Relaxed structures: F-43m CdTe(111)A on Imm2 SrSi6N8(010)

4 cells of CdTe(111)A on 2 of SrSi6N8(010), with [1-10] along [101]; the film is strained by +4.2% and −1.6% in the plane and −0.9% along its normal. The learned potential PET-MAD placed the film on the substrate, for up to three pairs of terminations. DFT then relaxed up to 6 Å on each side of the interface, with the rest of the substrate held and the rest of the film rigid, and the same atoms of each slab alone.

The interface (24 Cd, 64 N, 48 Si, 8 Sr and 24 Te atoms), relaxed in r2SCAN+rVV10:
168
Lattice="4.8067 7.8632 0 -4.8067 7.8632 0 0 0 53.76" pbc="T T F"
N -1.866 6.347 6.861
N 2.941 6.347 6.861
N -4.241 7.866 6.947
N 0.566 7.866 6.947
N -1.865 9.38 6.863
N 2.942 9.38 6.863
Si -2.538 7.864 7.331
Si 2.269 7.864 7.331
Si -0.315 1.415 7.364
Si -0.315 6.452 7.361
Si -0.315 9.278 7.364
Si -0.315 14.315 7.361
Sr -2.384 3.936 8.499
Sr -2.384 11.799 8.499
N 0.28 2.337 8.595
N 0.281 5.532 8.592
N 0.28 10.2 8.595
N 0.281 13.395 8.592
Si -2.498 7.863 9.74
Si 2.309 7.863 9.74
Si -0.058 1.608 10.105
Si -0.058 6.256 10.104
Si -0.058 9.471 10.105
Si -0.058 14.119 10.104
N -4.168 7.864 10.276
N 0.639 7.864 10.276
N -1.759 6.43 10.418
N 3.048 6.43 10.418
N -1.76 9.294 10.418
N 3.047 9.294 10.418
N 0.65 2.502 11.399
N 0.65 5.361 11.398
N 0.65 10.366 11.399
N 0.65 13.225 11.398
N -1.75 3.931 11.521
N -1.75 11.794 11.521
Si -2.451 5.527 11.739
Si 2.356 5.527 11.739
Si -2.451 10.198 11.739
Si 2.355 10.198 11.739
Si -0.091 3.932 12.045
Si -0.092 11.795 12.045
Sr 0 0 13.223
N -2.136 6.226 13.223
N 2.671 6.226 13.223
Sr 0 7.863 13.223
N -2.136 9.501 13.223
N 2.671 9.501 13.223
Si -0.091 3.932 14.4
Si -0.092 11.795 14.4
Si -2.457 5.532 14.71
Si 2.349 5.532 14.71
Si -2.457 10.195 14.71
Si 2.349 10.195 14.71
N -1.753 3.932 14.924
N -1.753 11.795 14.924
N 0.646 2.5 15.052
N 0.646 5.363 15.052
N 0.646 10.363 15.052
N 0.646 13.226 15.052
N -1.757 6.432 16.028
N 3.05 6.432 16.028
N -1.757 9.294 16.028
N 3.05 9.294 16.028
N -4.156 7.863 16.155
N 0.65 7.863 16.155
Si -0.054 1.6 16.37
Si -0.054 6.263 16.37
Si -0.054 9.463 16.37
Si -0.054 14.126 16.37
Si -2.495 7.863 16.68
Si 2.312 7.863 16.68
N 0.268 2.294 17.857
Sr -2.403 3.932 17.857
Sr 2.403 3.932 17.857
N 0.268 5.569 17.857
N 0.268 10.157 17.857
N 0.268 13.432 17.857
Si -2.495 7.863 19.035
Si 2.312 7.863 19.035
Si -0.051 6.261 19.342
Si -0.052 9.463 19.349
Si -0.048 14.121 19.344
Si -0.051 1.603 19.351
N -1.762 6.41 19.637
N -4.155 7.862 19.564
N 0.65 7.861 19.552
N 3.05 6.423 19.662
N -1.756 9.292 19.699
N 3.057 9.272 19.735
N 0.637 2.534 20.643
N 0.655 5.381 20.681
N 0.651 10.349 20.678
N 0.641 13.203 20.651
N -1.752 3.937 20.804
N -1.745 11.793 20.815
Si -2.465 5.538 20.966
Si 2.37 5.535 20.978
Si -2.48 10.206 20.996
Si 2.353 10.207 21.017
Si -0.091 3.945 21.361
Si -0.081 11.781 21.365
N -2.142 6.325 22.398
N 2.749 6.247 22.472
Sr 0.046 7.775 22.514
N -2.26 9.503 22.494
Sr -4.726 7.814 22.555
N 2.641 9.596 22.586
Si 2.193 5.319 23.728
Si -0.085 4.068 23.768
Si 2.175 10.621 23.794
Si -0.077 11.921 23.783
Si -2.634 5.741 23.89
Si -2.629 10.194 23.963
N -1.776 4.178 24.175
N 0.658 5.528 24.246
N -1.772 11.753 24.167
N 0.535 13.448 24.203
N 0.56 2.598 24.466
N 0.685 10.523 24.528
Te -1.749 7.958 25.196
Cd 0.441 2.648 26.685
Cd 0.553 10.493 26.749
Cd -1.938 6.604 27.632
Cd 2.91 6.366 27.81
Te -1.879 3.836 27.931
Te -1.891 11.486 27.934
Te -4.424 7.918 28.108
Te 0.613 7.885 28.135
Cd -1.868 3.762 30.783
Cd -1.871 11.63 30.805
Cd -4.287 7.735 30.917
Cd 0.547 7.733 30.933
Te 0.533 5.037 31.757
Te -1.871 8.968 31.757
Te 2.936 8.968 31.757
Te 0.533 12.9 31.757
Cd 0.533 5.096 34.588
Cd -1.87 9.028 34.588
Cd 2.937 9.028 34.588
Cd 0.533 12.959 34.588
Te 0.533 2.416 35.493
Te -1.871 6.347 35.493
Te 2.936 6.347 35.493
Te 0.533 10.279 35.493
Cd 0.533 2.475 38.323
Cd -1.87 6.407 38.323
Cd 2.937 6.407 38.323
Cd 0.533 10.338 38.323
Te -1.871 3.726 39.228
Te -4.274 7.658 39.228
Te 0.533 7.658 39.228
Te -1.871 11.589 39.228
Cd -1.87 3.785 42.059
Cd -4.273 7.717 42.059
Cd 0.533 7.717 42.059
Cd -1.87 11.649 42.059
Te 2.935 8.955 42.896
Te 0.521 5.029 42.977
Te -1.872 8.944 42.963
Te 0.54 12.893 42.977
Cd 1.086 4.667 45.715
Cd 2.934 8.906 45.723
Cd -1.875 9.445 45.742
Cd -0.023 12.531 45.714
Te 0.492 2.241 46.883
Te 2.934 6.312 46.928
Te 0.567 10.101 46.887

The strained slab of F-43m CdTe(111)A alone (24 Cd and 24 Te atoms), relaxed in r2SCAN+rVV10:
48
Lattice="4.8067 7.8632 0 -4.8067 7.8632 0 0 0 35.84" pbc="T T F"
Te -1.866 9.097 7.032
Cd 0.852 2.433 8.749
Cd -1.873 6.735 8.73
Cd 0.224 10.3 8.755
Te -1.872 3.83 9.365
Cd 2.931 6.605 9.883
Te -4.249 7.782 10.032
Te 0.499 7.782 10.036
Te -1.87 11.754 10.047
Cd -1.88 3.774 12.362
Cd -4.288 7.725 12.835
Cd 0.527 7.725 12.838
Cd -1.881 11.674 12.848
Te 0.523 5.045 13.613
Te -1.881 8.976 13.613
Te 2.926 8.976 13.613
Te 0.523 12.908 13.613
Cd 0.523 5.104 16.444
Cd -1.88 9.036 16.444
Cd 2.927 9.036 16.444
Cd 0.523 12.967 16.444
Te 0.523 2.423 17.349
Te -1.881 6.355 17.349
Te 2.926 6.355 17.349
Te 0.523 10.287 17.349
Cd 0.523 2.483 20.18
Cd -1.88 6.414 20.18
Cd 2.927 6.414 20.18
Cd 0.523 10.346 20.18
Te -1.881 3.734 21.084
Te -4.284 7.665 21.084
Te 0.523 7.665 21.084
Te -1.881 11.597 21.084
Cd -1.88 3.793 23.915
Cd -4.283 7.725 23.915
Cd 0.523 7.725 23.915
Cd -1.88 11.656 23.915
Te 0.511 5.037 24.833
Te -1.882 8.951 24.819
Te 2.925 8.963 24.753
Te 0.53 12.9 24.833
Cd 1.076 4.675 27.572
Cd 2.924 8.914 27.58
Cd -1.885 9.453 27.598
Cd -0.033 12.539 27.57
Te 0.482 2.249 28.74
Te 0.557 10.109 28.743
Te 2.924 6.32 28.785

The interface (24 Cd, 64 N, 48 Si, 8 Sr and 24 Te atoms), relaxed in r2SCAN+rVV10:
168
Lattice="4.8067 7.8632 0 -4.8067 7.8632 0 0 0 53.76" pbc="T T F"
N -1.866 6.347 7.145
N 2.941 6.347 7.145
N -1.865 9.38 7.147
N 2.942 9.38 7.147
N -4.241 7.866 7.231
N 0.566 7.866 7.231
Si -0.315 1.415 7.648
Si -0.315 6.452 7.644
Si -2.538 7.864 7.615
Si 2.269 7.864 7.615
Si -0.315 9.278 7.648
Si -0.315 14.315 7.644
Sr -2.384 3.936 8.783
Sr -2.384 11.799 8.783
N 0.28 2.337 8.879
N 0.281 5.532 8.876
N 0.28 10.2 8.879
N 0.281 13.395 8.876
Si -2.498 7.863 10.024
Si 2.309 7.863 10.024
Si -0.058 1.608 10.389
Si -0.058 6.256 10.388
Si -0.058 9.471 10.389
Si -0.058 14.119 10.388
N -4.168 7.864 10.56
N 0.639 7.864 10.56
N -1.759 6.43 10.702
N 3.048 6.43 10.702
N -1.76 9.294 10.702
N 3.047 9.294 10.702
N 0.65 2.502 11.683
N 0.65 5.361 11.682
N 0.65 10.366 11.683
N 0.65 13.225 11.682
N -1.75 3.931 11.805
N -1.75 11.794 11.805
Si -2.451 5.527 12.023
Si 2.356 5.527 12.023
Si -2.451 10.198 12.023
Si 2.355 10.198 12.023
Si -0.091 3.932 12.329
Si -0.092 11.795 12.329
Sr 0 0 13.507
N -2.136 6.226 13.507
N 2.671 6.226 13.507
Sr 0 7.863 13.507
N -2.136 9.501 13.507
N 2.671 9.501 13.507
Si -0.091 3.932 14.684
Si -0.092 11.795 14.684
Si -2.457 5.532 14.994
Si 2.349 5.532 14.994
Si -2.457 10.195 14.994
Si 2.349 10.195 14.994
N -1.753 3.932 15.208
N -1.753 11.795 15.208
N 0.646 2.5 15.336
N 0.646 5.363 15.336
N 0.646 10.363 15.336
N 0.646 13.226 15.336
N -1.757 6.432 16.312
N 3.05 6.432 16.312
N -1.757 9.294 16.312
N 3.05 9.294 16.312
N -4.156 7.863 16.439
N 0.65 7.863 16.439
Si -0.054 1.6 16.654
Si -0.054 6.263 16.654
Si -0.054 9.463 16.654
Si -0.054 14.126 16.654
Si -2.495 7.863 16.963
Si 2.312 7.863 16.963
N 0.268 2.294 18.141
Sr -2.403 3.932 18.141
Sr 2.403 3.932 18.141
N 0.268 5.569 18.141
N 0.268 10.157 18.141
N 0.268 13.432 18.141
Si -2.495 7.863 19.318
Si 2.312 7.863 19.318
Si -0.046 1.595 19.625
Si -0.045 6.264 19.633
Si -0.046 9.461 19.625
Si -0.057 14.128 19.635
N -4.153 7.861 19.836
N 0.653 7.864 19.842
N -1.755 9.302 19.931
N 3.05 9.306 19.934
N -1.75 6.443 19.987
N 3.05 6.445 20.004
N 0.655 2.503 20.931
N 0.65 10.368 20.936
N 0.64 5.365 20.952
N 0.645 13.226 20.953
N -1.768 3.925 21.075
N -1.767 11.794 21.063
Si -2.45 10.181 21.243
Si 2.349 10.176 21.25
Si -2.462 5.532 21.275
Si 2.339 5.534 21.318
Si -0.098 3.926 21.604
Si -0.109 11.791 21.611
N -2.056 9.448 22.724
N 2.698 9.408 22.726
N -2.144 6.215 22.808
N 2.63 6.201 22.836
Sr 0.055 7.833 22.879
Sr 4.764 7.828 22.958
Si -0.118 3.841 23.948
Si -2.667 5.255 24.036
Si 2.11 10.258 24.015
Si -2.677 10.359 23.954
Si -0.152 11.697 23.973
Si 2.191 5.492 24.304
N 0.564 2.327 24.388
N -1.816 3.823 24.409
N 0.528 10.183 24.408
N -1.826 11.751 24.46
N 0.518 5.306 24.572
N 0.582 13.165 24.572
Te 2.751 7.098 26.283
Cd 0.261 5.566 26.797
Cd 0.28 13.452 26.823
Te -2.097 7.125 27.349
Cd -2.108 10.116 27.432
Te 0.069 2.91 27.67
Te 0.513 10.8 27.68
Cd -2.133 6.788 30.162
Cd 0.157 2.93 30.406
Cd 0.31 10.822 30.412
Cd 2.651 6.814 30.929
Te -4.503 8.07 31.282
Te 0.207 8.093 31.29
Te -2.17 11.935 31.331
Te -2.158 4.233 31.363
Cd -2.148 4.066 34.144
Cd -4.551 7.998 34.144
Cd 0.255 7.998 34.144
Cd -2.148 11.929 34.144
Te 0.255 5.317 35.049
Te -2.149 9.249 35.049
Te 2.658 9.249 35.049
Te 0.255 13.18 35.049
Cd 0.255 5.377 37.88
Cd -2.148 9.308 37.88
Cd 2.659 9.308 37.88
Cd 0.255 13.24 37.88
Te 0.255 2.696 38.784
Te -2.149 6.628 38.784
Te 2.658 6.628 38.784
Te 0.255 10.559 38.784
Cd 0.255 2.756 41.615
Cd -2.148 6.687 41.615
Cd 2.659 6.687 41.615
Cd 0.255 10.619 41.615
Te -2.149 4.007 42.52
Te -4.552 7.938 42.52
Te 0.255 7.938 42.52
Te -2.149 11.87 42.52
Cd -2.312 4.007 45.346
Cd -4.557 7.617 45.319
Cd 0.196 7.963 45.34
Cd -2.009 11.877 45.356
Te 0.248 5.235 46.314
Te -2.245 9.135 46.404
Te 2.695 9.099 46.359
Te 0.249 13.007 46.556
Cd 0.197 2.584 47.07

The strained slab of F-43m CdTe(111)A alone (24 Cd and 24 Te atoms), relaxed in r2SCAN+rVV10:
48
Lattice="4.8067 7.8632 0 -4.8067 7.8632 0 0 0 33.6" pbc="T T F"
Te 0.049 2.629 7.034
Te 0.395 10.493 7.035
Cd 0.429 5.352 7.056
Te -2.178 6.67 7.073
Te 2.627 7.023 7.072
Cd -2.181 9.548 7.06
Cd 0.022 13.217 7.057
Cd 0.204 2.659 9.868
Cd -2.18 6.597 9.93
Cd 2.626 6.621 9.887
Cd 0.24 10.522 9.868
Te -2.182 3.913 10.819
Te -4.58 7.849 10.821
Te 0.217 7.85 10.821
Te -2.182 11.781 10.787
Cd -2.192 3.839 13.635
Cd -4.595 7.771 13.635
Cd 0.212 7.771 13.635
Cd -2.192 11.703 13.635
Te 0.211 5.09 14.54
Te -2.192 9.022 14.54
Te 2.615 9.022 14.54
Te 0.211 12.954 14.54
Cd 0.212 5.15 17.371
Cd -2.192 9.081 17.371
Cd 2.615 9.081 17.371
Cd 0.212 13.013 17.371
Te 0.211 2.469 18.276
Te -2.192 6.401 18.276
Te 2.615 6.401 18.276
Te 0.211 10.332 18.276
Cd 0.212 2.529 21.107
Cd -2.192 6.46 21.107
Cd 2.615 6.46 21.107
Cd 0.212 10.392 21.107
Te -2.192 3.78 22.011
Te -4.595 7.712 22.011
Te 0.211 7.712 22.011
Te -2.192 11.643 22.011
Cd 0.153 7.736 24.831
Cd 2.451 11.643 24.837
Cd -2.053 11.651 24.848
Cd 0.207 15.254 24.811
Te 0.205 5.008 25.805
Te -2.288 8.908 25.895
Te 2.651 8.872 25.851
Te 0.206 12.78 26.047
Cd 0.153 2.357 26.561
